Relaxed structures from a DFT study of B on Si's site next to interstitial Cu in Si (Fd-3m)

They can include metastable forms and reference structures, such as a clean host or a free molecule. Learned potentials proposed many of the starting structures, and made any amorphous part.

A periodic cell (BCuSi255), relaxed in HSE06:
257
Lattice="-10.8781 10.8781 10.8781 10.8781 -10.8781 10.8781 10.8781 10.8781 -10.8781" pbc="T T T"
Si 9.517 9.518 -9.519
Si 10.878 8.159 -8.158
Si 8.157 10.878 -8.158
Si 9.517 6.799 -6.799
Si 10.878 5.438 -5.439
Si 8.157 8.157 -5.439
Si 5.437 10.876 -5.437
Si 10.878 10.875 -5.436
Si 8.157 13.597 -5.44
Si 5.44 16.309 -5.432
Si 4.086 4.078 -4.07
Si 9.521 4.077 -4.078
Si 14.955 4.081 -4.079
Si 6.795 6.798 -4.08
Si 12.239 6.797 -4.079
Si 4.077 9.516 -4.078
Si 9.516 9.513 -4.074
Si 6.796 12.237 -4.08
Si 5.451 2.72 -2.705
Si 10.873 2.715 -2.711
Si 16.309 2.723 -2.712
Si 2.72 5.439 -2.718
Si 8.15 5.431 -2.722
Si 13.6 5.442 -2.716
Si 5.437 8.157 -2.719
Si 10.881 8.151 -2.712
Si 8.157 10.878 -2.718
Si 5.424 13.598 -2.732
Si 4.08 1.359 -1.357
Si 9.513 1.355 -1.354
Si 1.36 4.079 -1.359
Si 12.237 4.079 -1.356
Si 4.081 6.796 -1.357
Si 9.493 6.8 -1.361
Si 1.359 9.518 -1.361
Si 6.795 9.518 -1.359
Si 4.076 12.237 -1.361
Si 6.789 14.956 -1.367
Si 4.076 17.674 -1.363
Si 6.819 4.074 -1.334
Si 5.439 -0.001 0.002
Si 10.873 0.031 0.032
Si 16.319 -0.008 0.008
Si 2.72 2.719 0.001
Si 8.189 2.715 0.032
Si 13.58 2.662 0.017
Si 5.442 5.436 0.003
Si 10.82 5.422 0.017
Si 2.72 8.157 0
Si 8.15 8.16 0.008
Si 5.437 10.878 0
Si 2.717 13.597 -0.001
Si 8.153 13.598 -0.004
Si -0.001 16.315 -0.001
Si 4.08 -1.36 1.359
Si 9.511 -1.353 1.36
Si 14.931 -1.339 1.365
Si 1.359 1.357 1.358
Si 6.805 1.353 1.36
Si 17.674 1.362 1.361
Si 4.082 4.076 1.363
Si 14.952 4.079 1.359
Si 1.36 6.798 1.36
Si 6.819 6.773 1.365
Si 12.238 6.794 1.359
Si 4.086 9.509 1.361
Si 9.521 9.516 1.361
Si 1.36 12.235 1.359
Si 6.798 12.237 1.36
Si 4.078 14.957 1.359
Si 1.359 17.676 1.359
Si 12.086 1.426 1.511
Si 9.584 3.928 1.511
Cu 12.076 3.919 1.521
Si 5.459 -2.7 2.721
Si 10.878 -2.71 2.719
Si 16.302 -2.707 2.719
Si 2.721 0 2.72
Si 13.565 0.031 2.724
Si 8.212 0.053 2.728
Si 0 2.72 2.719
Si 5.448 2.72 2.719
B 10.855 2.697 2.742
Si 16.308 2.715 2.724
Si -2.72 5.438 2.719
Si 2.72 5.437 2.719
Si 8.189 5.407 2.724
Si 5.451 8.144 2.719
Si -0.001 8.159 2.719
Si 10.873 8.15 2.724
Si 2.723 10.873 2.719
Si 8.158 10.877 2.72
Si 0 13.598 2.719
Si 5.439 13.598 2.72
Si 2.726 16.324 2.72
Si 13.58 5.422 2.777
Si 9.665 1.507 3.932
Si 12.086 3.928 4.013
Si 4.091 -4.067 4.077
Si 9.52 -4.074 4.077
Si 14.954 -4.078 4.08
Si 1.36 -1.36 4.08
Si 12.237 -1.353 4.086
Si 17.674 -1.36 4.08
Si 6.832 -1.326 4.071
Si -1.36 1.359 4.08
Si 4.084 1.362 4.077
Si 14.951 1.355 4.084
Si 1.359 4.08 4.082
Si 6.805 4.079 4.086
Si 17.674 4.077 4.076
Si -1.36 6.799 4.08
Si 4.08 6.796 4.08
Si 9.513 6.792 4.084
Si 1.359 9.518 4.08
Si 6.798 9.516 4.08
Si 12.236 9.516 4.076
Si -1.361 12.237 4.079
Si 4.079 12.237 4.079
Si -4.08 14.957 4.08
Si 1.363 14.961 4.078
Si 5.44 -5.435 5.439
Si 10.877 -5.437 5.438
Si 16.315 -5.44 5.439
Si 2.723 -2.718 5.439
Si 8.163 -2.709 5.434
Si 13.595 -2.719 5.439
Si 5.449 0.005 5.434
Si 10.869 0.053 5.386
Si 2.721 2.719 5.438
Si 8.211 2.711 5.385
Si 13.565 2.715 5.408
Si 0 5.443 5.444
Si 5.439 5.437 5.439
Si 10.873 5.407 5.408
Si -2.721 8.157 5.44
Si 2.718 8.157 5.439
Si 8.156 8.157 5.441
Si 13.589 8.16 5.447
Si -5.441 10.878 5.44
Si -0.001 10.878 5.44
Si 5.437 10.877 5.439
Si 10.877 10.877 5.439
Si -2.72 13.597 5.44
Si 2.718 13.598 5.439
Si 8.155 13.598 5.442
Si 9.517 -6.798 6.799
Si 6.803 -4.073 6.794
Si 12.238 -4.078 6.799
Si 4.085 -1.355 6.794
Si 9.526 -1.326 6.765
Si 1.36 1.359 6.799
Si 6.832 1.368 6.765
Si 12.237 1.353 6.792
Si -1.361 4.079 6.799
Si 4.08 4.079 6.799
Si 9.511 4.079 6.792
Si 14.931 4.074 6.778
Si -4.08 6.798 6.801
Si 1.358 6.806 6.808
Si 6.796 6.797 6.801
Si 12.232 6.773 6.778
Si -6.8 9.518 6.801
Si -1.361 9.518 6.801
Si 4.078 9.515 6.799
Si 9.517 9.516 6.799
Si -4.08 12.237 6.801
Si 1.357 12.241 6.801
Si 6.793 12.236 6.804
Si 10.876 -2.7 8.138
Si 8.163 0.005 8.148
Si 5.458 2.718 8.138
Si 10.878 2.72 8.149
Si 10.878 8.144 8.146
Si 10.877 -8.158 8.158
Si 8.158 -5.435 8.156
Si 5.443 -2.715 8.154
Si 2.723 -0.001 8.156
Si 13.595 -0.001 8.158
Si 0 2.719 8.158
Si -2.72 5.438 8.16
Si 2.719 5.439 8.16
Si 8.158 5.437 8.158
Si 13.594 5.436 8.155
Si -5.441 8.157 8.16
Si 0 8.171 8.173
Si 5.437 8.157 8.16
Si -8.16 10.878 8.16
Si -2.722 10.876 8.16
Si 2.711 10.87 8.157
Si 8.158 10.877 8.16
Si 9.518 -9.519 9.518
Si 6.798 -6.797 9.52
Si 4.084 -4.075 9.513
Si 9.52 -4.067 9.506
Si 1.361 -1.36 9.52
Si 6.803 -1.355 9.512
Si -1.361 1.36 9.518
Si 4.091 1.362 9.506
Si 9.52 1.362 9.513
Si 1.359 4.08 9.519
Si 6.798 4.079 9.517
Si 12.234 4.076 9.515
Si -1.361 6.8 9.521
Si 4.076 6.801 9.521
Si 9.517 6.796 9.517
Si -4.082 9.516 9.52
Si 1.354 9.539 9.544
Si 6.798 9.515 9.519
Si 12.236 9.509 9.511
Si 4.08 12.213 9.517
Si 8.158 -8.158 10.879
Si 5.435 -5.436 10.875
Si 10.877 -5.432 10.871
Si 2.722 -2.724 10.875
Si 8.157 -2.718 10.874
Si 0 0 10.879
Si 5.44 -0.001 10.874
Si 10.877 0 10.876
Si 2.726 2.719 10.871
Si 8.159 2.719 10.876
Si -5.441 5.439 10.877
Si -0.001 5.44 10.88
Si 5.437 5.439 10.878
Si -8.159 8.157 10.877
Si -2.721 8.159 10.88
Si 2.716 8.162 10.881
Si 8.158 8.157 10.878
Si 10.878 10.873 10.874
Si 9.519 -6.796 12.234
Si 6.798 -4.081 12.236
Si 4.077 -1.36 12.236
Si 9.517 -1.36 12.237
Si 1.363 1.361 12.234
Si 6.798 1.359 12.237
Si -1.363 4.079 12.237
Si 4.078 4.08 12.238
Si 9.515 4.08 12.237
Si -4.08 6.8 12.238
Si 1.356 6.801 12.241
Si 6.789 6.806 12.239
Si 5.431 -2.727 13.594
Si 2.718 0 13.597
Si 8.155 -0.003 13.597
Si 0 2.72 13.597
Si 5.439 2.719 13.597
Si -2.72 5.441 13.598
Si 2.717 5.44 13.598
Si 8.153 5.443 13.597
Si 4.08 -4.078 14.982
Si 6.793 -1.365 14.959
Si -1.361 1.36 14.958
Si 4.079 1.36 14.958
Si -4.08 4.08 14.958
Si 1.36 4.079 14.96
Si 2.723 2.72 16.322
Si 1.359 1.359 17.677

A periodic cell (BCuSi255), relaxed in DD-r2SCAN (8.5% exact exchange):
257
Lattice="-10.8755 10.8755 10.8755 10.8755 -10.8755 10.8755 10.8755 10.8755 -10.8755" pbc="T T T"
Si 9.514 9.516 -9.516
Si 10.875 8.157 -8.156
Si 8.155 10.876 -8.155
Si 9.515 6.797 -6.797
Si 6.794 9.516 -6.796
Si 5.436 5.437 -5.437
Si 10.876 5.437 -5.438
Si 8.155 8.155 -5.437
Si 5.436 10.874 -5.436
Si 10.875 10.872 -5.434
Si 8.155 13.593 -5.438
Si 5.438 16.305 -5.431
Si 4.085 4.077 -4.069
Si 9.518 4.077 -4.076
Si 14.952 4.08 -4.078
Si 6.795 6.796 -4.077
Si 12.236 6.796 -4.078
Si 4.076 9.514 -4.076
Si 9.514 9.51 -4.072
Si 6.794 12.234 -4.078
Si 5.45 2.719 -2.704
Si 10.87 2.714 -2.71
Si 16.304 2.722 -2.71
Si 2.719 5.438 -2.717
Si 8.15 5.43 -2.719
Si 13.597 5.441 -2.715
Si 10.878 8.148 -2.71
Si 5.436 8.155 -2.717
Si 8.155 10.875 -2.717
Si 5.423 13.594 -2.731
Si 4.079 1.358 -1.357
Si 9.511 1.355 -1.353
Si 1.359 4.078 -1.359
Si 12.235 4.079 -1.355
Si 4.081 6.794 -1.356
Si 9.494 6.795 -1.357
Si 1.359 9.516 -1.361
Si 6.795 9.515 -1.358
Si 4.075 12.234 -1.36
Si 6.788 14.953 -1.367
Si 4.075 17.67 -1.362
Si 6.817 4.073 -1.334
Si 5.438 0 0.002
Si 10.871 0.032 0.032
Si 16.313 -0.006 0.008
Si 2.719 2.719 0.002
Si 8.188 2.715 0.032
Si 13.573 2.669 0.021
Si 5.441 5.434 0.004
Si 10.825 5.417 0.021
Si 2.719 8.155 0
Si 8.15 8.157 0.008
Si 5.436 10.875 0.001
Si 2.717 13.594 0
Si 8.151 13.595 -0.004
Si -0.001 16.312 0
Si 4.079 -1.36 1.359
Si 9.509 -1.353 1.36
Si 14.928 -1.339 1.365
Si 1.359 1.357 1.358
Si 6.803 1.353 1.36
Si 17.67 1.362 1.361
Si -1.359 4.081 1.357
Si 4.08 4.075 1.363
Si 14.949 4.079 1.359
Si 1.359 6.797 1.36
Si 6.817 6.772 1.365
Si 12.235 6.793 1.359
Si -1.361 9.516 1.359
Si 4.085 9.507 1.361
Si 9.518 9.514 1.361
Si 1.36 12.232 1.359
Si 6.797 12.234 1.36
Si 4.077 14.954 1.359
Si 1.359 17.672 1.359
Si 12.085 1.427 1.509
Si 9.583 3.929 1.509
Cu 12.058 3.902 1.536
Si 5.456 -2.7 2.721
Si 10.876 -2.71 2.718
Si 16.298 -2.707 2.719
Si 2.721 0 2.72
Si 13.562 0.032 2.723
Si 8.208 0.052 2.727
Si 0 2.719 2.719
Si 5.446 2.719 2.718
B 10.848 2.692 2.746
Si 16.304 2.714 2.724
Si -2.719 5.437 2.719
Si 2.719 5.436 2.719
Si 8.188 5.406 2.723
Si 5.45 8.142 2.719
Si 10.87 8.148 2.724
Si -0.001 8.157 2.719
Si 2.722 10.871 2.719
Si 8.156 10.874 2.72
Si 0 13.595 2.719
Si 5.437 13.595 2.719
Si 2.725 16.32 2.72
Si 13.573 5.417 2.769
Si 9.659 1.503 3.935
Si 12.085 3.929 4.011
Si 4.089 -4.067 4.077
Si 9.518 -4.073 4.076
Si 14.951 -4.077 4.08
Si 1.36 -1.36 4.079
Si 12.234 -1.353 4.085
Si 6.829 -1.327 4.071
Si -1.36 1.358 4.08
Si 4.083 1.362 4.076
Si 14.947 1.355 4.083
Si 1.359 4.08 4.081
Si 6.803 4.078 4.085
Si 17.67 4.077 4.076
Si -1.36 6.797 4.079
Si 4.079 6.795 4.08
Si 9.511 6.791 4.083
Si 14.951 6.795 4.1
Si 1.359 9.516 4.08
Si 6.797 9.514 4.079
Si 12.233 9.514 4.076
Si -1.361 12.234 4.078
Si 4.078 12.234 4.079
Si -4.079 14.954 4.08
Si 1.362 14.957 4.077
Si 5.439 -5.434 5.439
Si 10.874 -5.436 5.438
Si 2.722 -2.717 5.439
Si 8.161 -2.709 5.433
Si 13.592 -2.718 5.438
Si 5.448 0.005 5.433
Si 10.867 0.052 5.386
Si 2.721 2.718 5.438
Si 8.208 2.711 5.386
Si 13.562 2.715 5.406
Si 0 5.442 5.443
Si 5.438 5.436 5.438
Si 10.871 5.406 5.406
Si -2.72 8.155 5.439
Si 2.718 8.155 5.438
Si 8.154 8.156 5.44
Si 13.586 8.157 5.444
Si -5.44 10.875 5.439
Si -0.002 10.876 5.439
Si 5.435 10.874 5.439
Si 10.874 10.874 5.438
Si -2.719 13.593 5.439
Si 2.718 13.595 5.438
Si 8.152 13.595 5.442
Si 9.515 -6.796 6.798
Si 6.802 -4.072 6.792
Si 12.235 -4.077 6.798
Si 4.084 -1.354 6.792
Si 9.523 -1.327 6.765
Si 1.36 1.359 6.798
Si 6.829 1.367 6.765
Si 12.234 1.353 6.791
Si -1.361 4.078 6.797
Si 4.079 4.079 6.798
Si 9.509 4.078 6.791
Si 14.928 4.073 6.777
Si -4.08 6.796 6.799
Si 1.358 6.804 6.806
Si 6.795 6.796 6.799
Si 12.229 6.772 6.777
Si -6.799 9.515 6.799
Si -1.361 9.516 6.8
Si 4.077 9.514 6.798
Si 9.515 9.514 6.798
Si -4.079 12.234 6.8
Si 1.357 12.238 6.8
Si 6.791 12.233 6.803
Si 10.873 -2.7 8.138
Si 8.161 0.005 8.146
Si 5.456 2.717 8.138
Si 10.876 2.719 8.148
Si 10.875 8.142 8.144
Si 10.875 -8.156 8.157
Si 8.155 -5.434 8.155
Si 5.442 -2.714 8.152
Si 2.722 -0.001 8.155
Si 13.592 0 8.156
Si 0 2.719 8.157
Si -2.72 5.437 8.158
Si 2.719 5.438 8.159
Si 8.156 5.436 8.156
Si 13.59 5.434 8.153
Si -5.44 8.155 8.158
Si -0.001 8.169 8.171
Si 5.436 8.156 8.158
Si -8.158 10.875 8.158
Si -2.721 10.874 8.158
Si 2.71 10.869 8.156
Si 8.155 10.874 8.159
Si 9.515 -9.517 9.517
Si 6.796 -6.796 9.518
Si 4.083 -4.073 9.511
Si 9.517 -4.067 9.505
Si 1.36 -1.36 9.518
Si 6.802 -1.354 9.51
Si -1.361 1.359 9.517
Si 4.089 1.361 9.505
Si 9.518 1.362 9.511
Si 1.359 4.079 9.517
Si 6.796 4.079 9.515
Si 12.232 4.075 9.514
Si -1.361 6.798 9.519
Si 4.075 6.8 9.519
Si 9.514 6.795 9.515
Si -4.081 9.514 9.518
Si 1.353 9.537 9.542
Si 6.796 9.514 9.517
Si 12.233 9.507 9.509
Si 4.075 12.213 9.519
Si 8.156 -8.156 10.876
Si 5.434 -5.434 10.872
Si 10.874 -5.431 10.869
Si 2.722 -2.722 10.872
Si 8.155 -2.717 10.872
Si 0 0 10.876
Si 5.439 -0.001 10.872
Si 10.874 0 10.874
Si 2.725 2.718 10.869
Si 8.157 2.718 10.874
Si -5.44 5.438 10.875
Si -0.001 5.438 10.877
Si 5.436 5.438 10.875
Si -8.157 8.155 10.875
Si -2.72 8.157 10.878
Si 2.715 8.16 10.879
Si 8.156 8.155 10.876
Si 10.875 10.871 10.872
Si 6.796 -4.08 12.234
Si 4.076 -1.36 12.234
Si 1.362 1.361 12.232
Si 6.796 1.359 12.234
Si -1.363 4.079 12.234
Si 4.077 4.079 12.235
Si 9.513 4.08 12.235
Si -4.079 6.799 12.235
Si 1.356 6.8 12.238
Si 6.788 6.804 12.236
Si 5.428 -2.728 13.592
Si 2.718 0 13.594
Si 8.152 -0.004 13.595
Si 0 2.719 13.594
Si 5.437 2.719 13.594
Si -2.719 5.44 13.595
Si 2.717 5.438 13.595
Si 8.151 5.442 13.594
Si 6.791 -1.365 14.956
Si -1.361 1.36 14.955
Si 4.078 1.359 14.955
Si -4.079 4.079 14.955
Si 1.36 4.079 14.957
Si 2.722 2.719 16.318
Si 1.359 1.358 17.673

A periodic cell (BCuSi255), relaxed in r2SCAN:
257
Lattice="-10.8885 10.8885 10.8885 10.8885 -10.8885 10.8885 10.8885 10.8885 -10.8885" pbc="T T T"
Si 9.526 9.527 -9.527
Si 10.888 8.167 -8.166
Si 8.164 10.889 -8.165
Si 9.526 6.805 -6.805
Si 6.803 9.527 -6.804
Si 5.443 5.444 -5.444
Si 10.889 5.444 -5.444
Si 8.165 8.165 -5.443
Si 5.443 10.886 -5.442
Si 10.888 10.885 -5.44
Si 8.164 13.609 -5.444
Si 5.444 16.325 -5.438
Si 4.09 4.082 -4.074
Si 9.53 4.082 -4.081
Si 14.97 4.085 -4.083
Si 6.803 6.804 -4.082
Si 12.251 6.804 -4.083
Si 4.081 9.526 -4.081
Si 9.525 9.521 -4.077
Si 6.803 12.249 -4.083
Si 5.456 2.722 -2.707
Si 10.883 2.718 -2.714
Si 16.322 2.725 -2.712
Si 2.722 5.445 -2.72
Si 8.16 5.436 -2.722
Si 13.614 5.448 -2.719
Si 5.443 8.165 -2.721
Si 10.891 8.157 -2.712
Si 8.165 10.888 -2.72
Si 5.429 13.611 -2.734
Si 4.084 1.36 -1.359
Si 9.522 1.356 -1.356
Si 1.361 4.083 -1.36
Si 12.25 4.084 -1.356
Si 4.086 6.802 -1.358
Si 9.506 6.802 -1.357
Si 1.361 9.527 -1.362
Si 6.803 9.526 -1.36
Si 4.08 12.248 -1.362
Si 6.796 14.971 -1.368
Si 4.08 17.691 -1.364
Si 6.826 4.078 -1.335
Si 5.444 0 0.002
Si 10.884 0.032 0.032
Si 16.332 -0.006 0.008
Si 2.722 2.722 0.002
Si 8.198 2.718 0.032
Si 13.587 2.675 0.023
Si 5.448 5.441 0.004
Si 10.84 5.422 0.023
Si 2.722 8.165 0
Si 8.16 8.167 0.008
Si 5.443 10.888 0.001
Si 2.72 13.61 -0.001
Si 8.161 13.611 -0.004
Si -0.001 16.331 -0.001
Si 4.084 -1.361 1.361
Si 9.521 -1.354 1.361
Si 14.946 -1.34 1.367
Si 1.361 1.358 1.36
Si 6.812 1.355 1.361
Si 17.691 1.364 1.363
Si -1.36 4.086 1.358
Si 4.085 4.08 1.364
Si 14.967 4.084 1.36
Si 1.361 6.805 1.361
Si 6.826 6.78 1.367
Si 12.25 6.801 1.36
Si -1.362 9.527 1.36
Si 4.09 9.518 1.362
Si 9.53 9.525 1.363
Si 1.362 12.247 1.361
Si 6.805 12.248 1.361
Si 4.082 14.972 1.361
Si 1.36 17.693 1.361
Si 12.099 1.429 1.511
Si 9.594 3.933 1.511
Cu 12.067 3.901 1.544
Si 5.463 -2.703 2.724
Si 10.889 -2.713 2.722
Si 16.318 -2.71 2.722
Si 2.724 0.001 2.723
Si 13.578 0.032 2.727
Si 8.217 0.051 2.73
Si 0 2.722 2.722
Si 5.453 2.723 2.722
Si 16.324 2.718 2.727
Si -2.723 5.444 2.722
Si 2.722 5.443 2.722
Si 8.198 5.413 2.727
Si -0.001 8.167 2.722
Si 5.456 8.152 2.722
Si 10.883 8.158 2.727
Si 2.725 10.884 2.722
Si 8.166 10.887 2.723
Si 0 13.611 2.722
Si 5.444 13.611 2.723
Si 2.728 16.339 2.723
B 10.86 2.694 2.75
Si 13.587 5.422 2.77
Si 9.67 1.505 3.94
Si 12.099 3.934 4.016
Si 4.094 -4.072 4.082
Si 9.529 -4.078 4.081
Si 14.969 -4.082 4.085
Si 1.362 -1.361 4.084
Si 12.249 -1.354 4.089
Si 6.837 -1.329 4.076
Si -1.361 1.36 4.085
Si 4.088 1.363 4.081
Si 14.966 1.356 4.088
Si 1.361 4.084 4.086
Si 6.812 4.083 4.089
Si 17.691 4.082 4.081
Si -1.362 6.805 4.084
Si 4.084 6.803 4.084
Si 9.522 6.8 4.088
Si 14.968 6.802 4.104
Si 1.361 9.527 4.084
Si 6.805 9.525 4.084
Si 12.247 9.525 4.081
Si -1.363 12.248 4.083
Si 4.082 12.249 4.084
Si -4.084 14.972 4.084
Si 1.364 14.975 4.082
Si 5.446 -5.44 5.445
Si 10.887 -5.442 5.444
Si 2.725 -2.72 5.445
Si 8.171 -2.712 5.44
Si 13.608 -2.721 5.445
Si 5.454 0.005 5.44
Si 10.88 0.051 5.393
Si 2.724 2.721 5.444
Si 8.217 2.714 5.393
Si 13.579 2.718 5.412
Si 0 5.448 5.449
Si 5.444 5.442 5.445
Si 10.884 5.413 5.412
Si -2.723 8.165 5.445
Si 2.721 8.165 5.445
Si 8.164 8.166 5.446
Si -5.447 10.888 5.445
Si -0.002 10.889 5.446
Si 5.442 10.887 5.445
Si 10.887 10.887 5.444
Si -2.722 13.61 5.446
Si 2.721 13.611 5.444
Si 8.162 13.611 5.448
Si 13.602 8.167 5.45
Si 9.526 -6.804 6.806
Si 6.81 -4.077 6.8
Si 12.249 -4.082 6.806
Si 4.089 -1.356 6.8
Si 9.534 -1.329 6.773
Si 1.362 1.361 6.806
Si 6.837 1.369 6.773
Si 12.249 1.355 6.799
Si -1.363 4.083 6.805
Si 4.084 4.084 6.806
Si 9.521 4.083 6.799
Si 14.946 4.078 6.785
Si -4.085 6.804 6.807
Si 1.36 6.813 6.814
Si 6.803 6.804 6.807
Si 12.243 6.78 6.785
Si -6.807 9.527 6.807
Si -1.362 9.527 6.808
Si 4.082 9.526 6.806
Si 9.526 9.525 6.806
Si -4.084 12.249 6.808
Si 6.798 12.248 6.812
Si 1.359 12.252 6.808
Si 10.886 -2.703 8.147
Si 5.463 2.721 8.147
Si 10.888 -8.166 8.166
Si 8.165 -5.44 8.165
Si 5.449 -2.717 8.162
Si 2.725 -0.001 8.165
Si 8.171 0.005 8.156
Si 13.608 0 8.166
Si 0 2.722 8.166
Si 10.889 2.723 8.157
Si -2.723 5.444 8.168
Si 2.722 5.445 8.168
Si 8.166 5.442 8.166
Si 13.607 5.441 8.163
Si -5.446 8.165 8.168
Si -0.001 8.179 8.181
Si 5.442 8.165 8.168
Si 10.888 8.152 8.154
Si -8.167 10.888 8.168
Si -2.725 10.886 8.167
Si 2.713 10.882 8.166
Si 8.165 10.887 8.168
Si 9.527 -9.528 9.528
Si 6.804 -6.804 9.529
Si 4.088 -4.078 9.522
Si 9.529 -4.072 9.516
Si 1.362 -1.361 9.529
Si 6.81 -1.356 9.521
Si -1.362 1.361 9.528
Si 4.094 1.363 9.516
Si 9.529 1.363 9.523
Si 1.36 4.084 9.528
Si 6.804 4.084 9.526
Si 12.246 4.08 9.525
Si -1.363 6.807 9.53
Si 4.08 6.808 9.531
Si 9.526 6.803 9.526
Si -4.086 9.526 9.529
Si 6.804 9.526 9.528
Si 12.248 9.518 9.52
Si 4.079 12.228 9.531
Si 1.355 9.548 9.553
Si 8.166 -8.166 10.889
Si 5.441 -5.441 10.885
Si 10.887 -5.438 10.882
Si 2.725 -2.725 10.885
Si 8.165 -2.72 10.885
Si 0 0 10.889
Si 5.446 -0.001 10.885
Si 10.887 0.001 10.886
Si 2.728 2.722 10.882
Si 8.166 2.722 10.886
Si -5.446 5.445 10.888
Si -0.001 5.445 10.89
Si 5.442 5.445 10.888
Si -8.166 8.165 10.888
Si -2.723 8.167 10.891
Si 2.718 8.17 10.892
Si 8.165 8.165 10.889
Si 10.888 10.884 10.885
Si 6.804 -4.085 12.248
Si 4.081 -1.361 12.248
Si 1.364 1.362 12.247
Si 6.805 1.361 12.249
Si -1.364 4.083 12.248
Si 4.082 4.084 12.25
Si 9.524 4.084 12.249
Si -4.084 6.807 12.249
Si 1.358 6.808 12.253
Si 6.796 6.813 12.251
Si 5.434 -2.732 13.608
Si 2.721 0 13.61
Si 8.162 -0.004 13.611
Si 0 2.723 13.61
Si 5.444 2.722 13.611
Si -2.722 5.446 13.611
Si 2.72 5.445 13.611
Si 8.161 5.448 13.61
Si 6.798 -1.367 14.973
Si -1.363 1.361 14.973
Si 4.082 1.361 14.972
Si -4.084 4.084 14.972
Si 1.362 4.083 14.975
Si 2.725 2.723 16.338
Si 1.361 1.36 17.694
